Relaxed structures from a DFT study of these cases:
- the step along [1-10] on the (110) surface of WSi2; C11b structure, unreconstructed, one layer high, from the vicinal (2 2 -1) surface with terraces 15.6 Å wide
- the (2 2 -1) surface of WSi2; C11b structure, unreconstructed, vicinal to (110)

They can include metastable forms, forms that only their symmetry keeps from distorting, and reference structures, such as a clean host or a free molecule. Many lattices were held, and may come from another functional.

A slab (62 Si and 32 W atoms), relaxed in PBEsol:
94
Lattice="4.5318 0 0 2.2659 15.8011 0 0 0 29.4" pbc="T T F"
W 1.133 3.308 6.173
Si 3.399 4.459 6.188
Si 1.133 5.834 6.42
W 3.399 7.063 6.698
Si 5.665 8.348 6.712
Si 3.399 9.714 6.913
W 5.665 10.951 7.255
Si 3.399 12.23 7.278
Si 5.665 13.584 7.456
Si 3.399 0.266 7.834
W 3.399 14.82 7.815
Si 1.133 1.601 7.948
W 3.399 2.934 8.277
Si 1.133 4.196 8.454
Si 3.399 5.491 8.616
W 1.133 6.784 8.865
Si 3.399 8.067 8.986
Si 5.665 9.365 9.171
W 3.399 10.645 9.405
Si 5.665 11.935 9.537
Si 3.399 13.231 9.734
W 5.665 14.507 9.963
Si 3.399 15.8 10.096
Si 3.399 1.288 10.266
W 1.133 2.571 10.491
Si 3.399 3.858 10.659
Si 1.133 5.162 10.874
W 3.399 6.453 11.073
Si 1.133 7.746 11.246
Si 3.399 9.038 11.429
W 5.665 10.324 11.631
Si 3.399 11.613 11.799
Si 5.665 12.905 11.987
W 3.399 14.192 12.187
Si 5.665 15.48 12.356
Si 1.133 0.971 12.542
W 3.399 2.259 12.735
Si 1.133 3.538 12.913
Si 3.399 4.839 13.106
W 1.133 6.127 13.3
Si 3.399 7.414 13.484
Si 5.665 8.715 13.673
W 3.399 9.998 13.862
Si 5.665 11.287 14.045
Si 3.399 12.584 14.236
W 5.665 13.868 14.421
Si 3.399 15.153 14.606
Si 3.399 0.648 14.794
W 1.133 1.933 14.979
Si 3.399 3.217 15.164
Si 1.133 4.514 15.355
W 3.399 5.803 15.538
Si 1.133 7.086 15.727
Si 3.399 8.387 15.916
W 5.665 9.675 16.1
Si 3.399 10.963 16.294
Si 5.665 12.263 16.487
W 3.399 13.542 16.665
Si 5.665 14.83 16.858
Si 1.133 0.321 17.044
W 3.399 1.609 17.213
Si 1.133 2.896 17.413
Si 3.399 4.188 17.601
W 1.133 5.477 17.769
Si 3.399 6.763 17.971
Si 5.665 8.056 18.154
W 3.399 9.349 18.327
Si 5.665 10.639 18.526
Si 3.399 11.943 18.741
W 5.665 13.23 18.909
Si 3.399 14.513 19.134
Si 3.399 0.002 19.304
W 1.133 1.294 19.437
Si 3.399 2.57 19.666
Si 1.133 3.866 19.863
W 3.399 5.156 19.995
Si 1.133 6.436 20.229
Si 3.399 7.734 20.414
W 5.665 9.017 20.535
Si 3.399 10.31 20.784
Si 5.665 11.605 20.946
W 3.399 12.867 21.123
Si 5.665 14.2 21.452
W 3.399 0.981 21.585
Si 3.399 15.536 21.566
Si 1.133 2.217 21.944
Si 3.399 3.571 22.122
W 1.133 4.85 22.145
Si 3.399 6.087 22.487
Si 1.133 7.453 22.688
W 3.399 8.738 22.702
Si 5.665 9.968 22.98
Si 3.399 11.342 23.212
W 5.665 12.493 23.227

A slab (46 Si and 24 W atoms), relaxed in PBEsol:
70
Lattice="4.5318 0 0 2.2659 15.8011 0 0 0 24.9" pbc="T T F"
W 3.399 2.987 6.159
Si 1.133 4.135 6.177
Si 3.399 5.508 6.41
W 1.133 6.741 6.682
Si 3.399 8.024 6.697
Si 5.665 9.394 6.905
W 3.399 10.63 7.241
Si 5.665 11.907 7.271
Si 3.399 13.262 7.448
W 5.665 14.493 7.807
Si 3.399 15.738 7.831
Si 3.399 1.275 7.935
W 1.133 2.607 8.265
Si 3.399 3.869 8.442
Si 1.133 5.168 8.604
W 3.399 6.459 8.852
Si 1.133 7.741 8.975
Si 3.399 9.043 9.16
W 5.665 10.321 9.397
Si 3.399 11.61 9.53
Si 5.665 12.906 9.734
W 3.399 14.18 9.959
Si 5.665 15.472 10.093
Si 1.133 0.961 10.262
W 3.399 2.243 10.479
Si 1.133 3.533 10.652
Si 3.399 4.834 10.866
W 1.133 6.127 11.062
Si 3.399 7.419 11.237
Si 5.665 8.711 11.42
W 3.399 9.999 11.621
Si 5.665 11.292 11.797
Si 3.399 12.584 11.991
W 5.665 13.867 12.185
Si 3.399 15.159 12.356
Si 3.399 0.642 12.544
W 1.133 1.935 12.715
Si 3.399 3.217 12.909
Si 1.133 4.509 13.103
W 3.399 5.802 13.279
Si 1.133 7.09 13.48
Si 3.399 8.382 13.663
W 5.665 9.675 13.838
Si 3.399 10.967 14.034
Si 5.665 12.268 14.248
W 3.399 13.559 14.421
Si 5.665 14.84 14.638
Si 1.133 0.33 14.807
W 3.399 1.621 14.941
Si 1.133 2.895 15.166
Si 3.399 4.191 15.37
W 1.133 5.48 15.503
Si 3.399 6.759 15.74
Si 5.665 8.06 15.925
W 3.399 9.343 16.048
Si 5.665 10.633 16.296
Si 3.399 11.932 16.458
W 5.665 13.194 16.635
Si 3.399 14.526 16.965
Si 3.399 0.063 17.069
W 1.133 1.309 17.093
Si 3.399 2.539 17.452
Si 1.133 3.894 17.629
W 3.399 5.171 17.659
Si 1.133 6.407 17.995
Si 3.399 7.777 18.203
W 5.665 9.06 18.218
Si 3.399 10.293 18.49
Si 5.665 11.666 18.723
W 3.399 12.814 18.741

A slab (64 Si and 32 W atoms), relaxed in PBEsol:
96
Lattice="4.5318 0 0 2.2659 15.8011 0 0 0 29.8" pbc="T T F"
Si 3.399 2.263 5.835
W 1.133 3.208 6.336
Si 3.399 4.554 6.402
Si 1.133 5.824 6.604
W 3.399 7.076 6.907
Si 5.665 8.351 6.921
Si 3.399 9.707 7.117
W 5.665 10.942 7.454
Si 3.399 12.226 7.483
Si 5.665 13.571 7.659
Si 3.399 0.27 8.012
W 3.399 14.814 8.024
Si 1.133 1.554 8.14
W 3.399 2.916 8.481
Si 1.133 4.168 8.643
Si 3.399 5.478 8.827
W 1.133 6.767 9.056
Si 3.399 8.054 9.194
Si 5.665 9.356 9.371
W 3.399 10.633 9.606
Si 5.665 11.925 9.737
Si 3.399 13.217 9.933
W 5.665 14.499 10.158
Si 3.399 15.796 10.306
Si 3.399 1.283 10.462
W 1.133 2.572 10.709
Si 3.399 3.857 10.873
Si 1.133 5.156 11.071
W 3.399 6.45 11.275
Si 1.133 7.737 11.446
Si 3.399 9.031 11.63
W 5.665 10.318 11.829
Si 3.399 11.606 12.002
Si 5.665 12.901 12.184
W 3.399 14.189 12.384
Si 5.665 15.477 12.556
Si 1.133 0.968 12.749
W 3.399 2.255 12.937
Si 1.133 3.539 13.115
Si 3.399 4.837 13.31
W 1.133 6.126 13.502
Si 3.399 7.413 13.683
Si 5.665 8.713 13.873
W 3.399 9.998 14.062
Si 5.665 11.286 14.244
Si 3.399 12.583 14.438
W 5.665 13.867 14.619
Si 3.399 15.153 14.804
Si 3.399 0.648 14.996
W 1.133 1.934 15.181
Si 3.399 3.218 15.362
Si 1.133 4.515 15.556
W 3.399 5.803 15.738
Si 1.133 7.088 15.927
Si 3.399 8.389 16.117
W 5.665 9.675 16.298
Si 3.399 10.964 16.49
Si 5.665 12.262 16.685
W 3.399 13.547 16.863
Si 5.665 14.833 17.051
Si 1.133 0.324 17.244
W 3.399 1.612 17.416
Si 1.133 2.9 17.616
Si 3.399 4.195 17.798
W 1.133 5.483 17.971
Si 3.399 6.77 18.17
Si 5.665 8.064 18.354
W 3.399 9.351 18.525
Si 5.665 10.645 18.729
Si 3.399 11.944 18.927
W 5.665 13.229 19.091
Si 3.399 14.518 19.338
Si 3.399 0.005 19.494
W 1.133 1.303 19.642
Si 3.399 2.584 19.867
Si 1.133 3.876 20.063
W 3.399 5.168 20.194
Si 1.133 6.445 20.429
Si 3.399 7.747 20.606
W 5.665 9.035 20.744
Si 3.399 10.323 20.973
Si 5.665 11.633 21.157
W 3.399 12.885 21.319
Si 5.665 14.247 21.66
W 3.399 0.987 21.776
Si 3.399 15.531 21.788
Si 1.133 2.23 22.141
Si 3.399 3.575 22.317
W 1.133 4.859 22.346
Si 3.399 6.094 22.683
Si 1.133 7.45 22.879
W 3.399 8.725 22.893
Si 5.665 9.977 23.196
Si 3.399 11.247 23.398
W 5.665 12.594 23.464
Si 3.399 13.539 23.965

A slab (46 Si and 23 W atoms), relaxed in PBEsol:
69
Lattice="4.5318 0 0 2.2659 15.8011 0 0 0 24.7" pbc="T T F"
Si 2.266 3.881 5.806
W 4.532 4.833 6.295
Si 2.266 6.177 6.362
Si 4.532 7.447 6.571
W 2.266 8.698 6.873
Si 4.532 9.97 6.899
Si 2.266 11.327 7.096
W 4.532 12.557 7.425
Si 2.266 13.838 7.462
Si 4.532 15.184 7.63
W 4.532 0.622 7.987
Si 2.266 1.88 7.973
Si 4.532 3.168 8.095
W 2.266 4.531 8.442
Si 4.532 5.784 8.606
Si 2.266 7.097 8.793
W 4.532 8.383 9.027
Si 2.266 9.67 9.169
Si 4.532 10.974 9.353
W 2.266 12.247 9.586
Si 4.532 13.538 9.716
Si 2.266 14.832 9.91
W 2.266 0.309 10.129
Si 4.532 1.609 10.271
Si 2.266 2.895 10.429
W 4.532 4.183 10.668
Si 2.266 5.471 10.837
Si 4.532 6.769 11.038
W 2.266 8.064 11.244
Si 4.532 9.355 11.423
Si 2.266 10.646 11.618
W 4.532 11.933 11.81
Si 2.266 13.224 11.983
Si 4.532 14.509 12.171
W 0 0 12.35
Si 2.266 1.292 12.529
Si 4.532 2.577 12.717
W 2.266 3.868 12.89
Si 4.532 5.155 13.082
Si 2.266 6.446 13.277
W 4.532 7.737 13.456
Si 2.266 9.032 13.662
Si 4.532 10.33 13.863
W 2.266 11.618 14.032
Si 4.532 12.906 14.271
Si 2.266 14.192 14.429
W 4.532 15.492 14.571
Si 4.532 0.969 14.79
Si 2.266 2.263 14.984
W 4.532 3.555 15.114
Si 2.266 4.827 15.347
Si 4.532 6.131 15.531
W 2.266 7.418 15.673
Si 4.532 8.704 15.907
Si 2.266 10.017 16.094
W 4.532 11.27 16.258
Si 2.266 12.633 16.605
Si 4.532 13.921 16.727
W 2.266 15.179 16.713
Si 2.266 0.617 17.07
Si 4.532 1.963 17.238
W 2.266 3.245 17.275
Si 4.532 4.475 17.604
Si 2.266 5.831 17.801
W 4.532 7.103 17.827
Si 2.266 8.355 18.129
Si 4.532 9.625 18.338
W 2.266 10.968 18.405
Si 4.532 11.92 18.894

A slab (64 Si and 31 W atoms), relaxed in PBEsol:
95
Lattice="4.5318 0 0 2.2659 15.8011 0 0 0 29.6" pbc="T T F"
Si 2.266 2.591 6.209
Si 4.532 3.972 6.249
W 2.266 5.136 6.53
Si 4.532 6.429 6.555
Si 2.266 7.783 6.749
W 4.532 9.009 7.08
Si 2.266 10.303 7.078
Si 4.532 11.646 7.275
W 2.266 12.881 7.636
Si 4.532 14.154 7.657
Si 2.266 15.489 7.827
W 2.266 0.993 8.119
Si 4.532 2.214 8.057
Si 2.266 3.568 8.496
W 4.532 4.853 8.684
Si 2.266 6.131 8.818
Si 4.532 7.426 9.001
W 2.266 8.705 9.215
Si 4.532 9.998 9.358
Si 2.266 11.295 9.547
W 4.532 12.573 9.777
Si 2.266 13.867 9.915
Si 4.532 15.159 10.112
W 4.532 0.632 10.322
Si 2.266 1.922 10.476
Si 4.532 3.21 10.657
W 2.266 4.517 10.904
Si 4.532 5.801 11.07
Si 2.266 7.1 11.251
W 4.532 8.388 11.449
Si 2.266 9.676 11.619
Si 4.532 10.971 11.803
W 2.266 12.256 12.001
Si 4.532 13.546 12.178
Si 2.266 14.847 12.353
W 2.266 0.325 12.563
Si 4.532 1.606 12.735
Si 2.266 2.901 12.927
W 4.532 4.188 13.122
Si 2.266 5.475 13.31
Si 4.532 6.776 13.494
W 2.266 8.062 13.681
Si 4.532 9.35 13.862
Si 2.266 10.651 14.051
W 4.532 11.935 14.235
Si 2.266 13.222 14.422
Si 4.532 14.52 14.617
W 0 0 14.8
Si 2.266 1.281 14.983
Si 4.532 2.579 15.178
W 2.266 3.866 15.365
Si 4.532 5.15 15.549
Si 2.266 6.451 15.738
W 4.532 7.739 15.919
Si 2.266 9.025 16.106
Si 4.532 10.327 16.29
W 2.266 11.613 16.478
Si 4.532 12.9 16.673
Si 2.266 14.195 16.865
W 4.532 15.476 17.037
Si 4.532 0.955 17.247
Si 2.266 2.255 17.422
W 4.532 3.545 17.599
Si 2.266 4.83 17.797
Si 4.532 6.125 17.981
W 2.266 7.414 18.151
Si 4.532 8.702 18.349
Si 2.266 10 18.53
W 4.532 11.284 18.696
Si 2.266 12.591 18.943
Si 4.532 13.879 19.124
W 2.266 15.169 19.278
Si 2.266 0.643 19.488
Si 4.532 1.934 19.685
W 2.266 3.229 19.823
Si 4.532 4.506 20.053
Si 2.266 5.803 20.242
W 4.532 7.096 20.385
Si 2.266 8.375 20.599
Si 4.532 9.67 20.782
W 2.266 10.948 20.916
Si 4.532 12.233 21.104
Si 2.266 13.587 21.543
W 4.532 14.808 21.481
Si 4.532 0.312 21.773
Si 2.266 1.648 21.943
W 4.532 2.92 21.964
Si 2.266 4.155 22.325
Si 4.532 5.498 22.522
W 2.266 6.792 22.52
Si 4.532 8.018 22.851
Si 2.266 9.373 23.045
W 4.532 10.665 23.07
Si 2.266 11.829 23.351
Si 4.532 13.21 23.391

A slab (46 Si and 22 W atoms), relaxed in PBEsol:
68
Lattice="4.5318 0 0 2.2659 15.8011 0 0 0 24.5" pbc="T T F"
Si 1.133 4.197 6.184
Si 3.399 5.581 6.211
W 1.133 6.744 6.496
Si 3.399 8.036 6.524
Si 5.665 9.389 6.719
W 3.399 10.616 7.048
Si 5.665 11.909 7.054
Si 3.399 13.255 7.251
W 5.665 14.487 7.61
Si 3.399 15.76 7.635
Si 3.399 1.292 7.801
Si 3.399 3.823 8.031
W 1.133 2.598 8.09
Si 1.133 5.175 8.468
W 3.399 6.458 8.65
Si 1.133 7.738 8.785
Si 3.399 9.037 8.975
W 5.665 10.313 9.184
Si 3.399 11.607 9.332
Si 5.665 12.902 9.528
W 3.399 14.18 9.751
Si 5.665 15.473 9.892
Si 1.133 0.96 10.09
W 3.399 2.239 10.295
Si 1.133 3.529 10.451
Si 3.399 4.817 10.628
W 1.133 6.126 10.873
Si 3.399 7.412 11.039
Si 5.665 8.71 11.218
W 3.399 10.003 11.42
Si 5.665 11.292 11.599
Si 3.399 12.581 11.786
W 5.665 13.866 11.968
Si 3.399 15.154 12.171
Si 3.399 0.648 12.329
W 1.133 1.935 12.532
Si 3.399 3.22 12.714
Si 1.133 4.509 12.901
W 3.399 5.798 13.08
Si 1.133 7.091 13.282
Si 3.399 8.389 13.461
W 5.665 9.675 13.627
Si 3.399 10.984 13.872
Si 5.665 12.272 14.049
W 3.399 13.562 14.205
Si 5.665 14.841 14.41
Si 1.133 0.328 14.608
W 3.399 1.621 14.749
Si 1.133 2.899 14.972
Si 3.399 4.194 15.168
W 1.133 5.488 15.316
Si 3.399 6.764 15.525
Si 5.665 8.063 15.715
W 3.399 9.343 15.85
Si 5.665 10.626 16.032
W 5.665 13.203 16.41
Si 3.399 11.978 16.469
Si 3.399 14.509 16.699
Si 3.399 0.041 16.865
W 1.133 1.314 16.89
Si 3.399 2.547 17.249
Si 1.133 3.892 17.446
W 3.399 5.185 17.452
Si 1.133 6.412 17.781
Si 3.399 7.765 17.976
W 5.665 9.057 18.004
Si 3.399 10.22 18.289
Si 5.665 11.604 18.316
